Computed properties of Ca2AuAl7 (P4mm)

This crystal was built from Ca2AgAl7 (P4mm; itself a constructed crystal) by replacing Ag by Au.

The DFT code relaxed the cell in r2SCAN, with the DFT code's soft PAW datasets, plane waves to 500 eV, Gaussian smearing of 0.1 eV. A copy was also relaxed with PBEsol.

Computing times, on virtual CPUs of a shared AMD EPYC server
Method | k-points | One run
r2SCAN | 7×7×3 | 22 s on 1 CPU
PBEsol | 7×7×3 | 20 s on 1 CPU
r2SCAN+SOC | 7×7×3 | 64 s on 1 CPU
HSE06 | 7×7×3 | 38 s on 4 CPUs
One run is the wall time to compute the 10-atom cell from scratch, at fixed geometry with those k-points, plus any analysis of its bands, orbitals and charges, which differs between methods.

The resistivity is only the part that phonons cause in a perfect, ordered crystal, by the Boltzmann equation with harmonic phonons and no thermal expansion. In tests, half of 74 compounds measured 1.1 to 2 times r2SCAN's value, or 1.2 to 2.1 times PBEsol's, in part from their defects. A quarter measured more, carbides often several times as much, and a few about a third less than was computed. Spin-orbit coupling is left out, and can matter with Au: in tests with Ta, W, Re, Ir and Pt, leaving it out put the resistivity 4 to 36% low. The mean over directions is the inverse of the mean conductivity, and is near a polycrystal's value.

data_Ca2AuAl7
_symmetry_space_group_name_H-M 'P4mm'
_symmetry_Int_Tables_number 99
_cell_length_a 4.215
_cell_length_b 4.215
_cell_length_c 11.51
_cell_angle_alpha 90
_cell_angle_beta 90
_cell_angle_gamma 90
loop_
_atom_site_label
_atom_site_fract_x
_atom_site_fract_y
_atom_site_fract_z
Al1 0 0 0.6024
Al2 0.5 0.5 0.1091
Al3 0.5 0.5 0.8862
Al4 0 0.5 0.2517
Al5 0 0.5 0.7456
Ca1 0 0 0.9992
Ca2 0.5 0.5 0.4956
Au1 0 0 0.3845

At 0 K, r2SCAN finds no imaginary vibration in a supercell of 180 atoms.

Formation energy (eV/atom): r2SCAN gives −0.404, PBEsol gives −0.360
Volume per atom (Å³): r2SCAN gives 20.45, PBEsol gives 20.17
Resistivity from phonons at 300 K (mean over directions), in μΩ cm: r2SCAN gives 15.0, PBEsol gives 14.6
Bulk modulus (GPa): PBEsol gives 70

It has no band gap in r2SCAN. It has none in HSE06 either.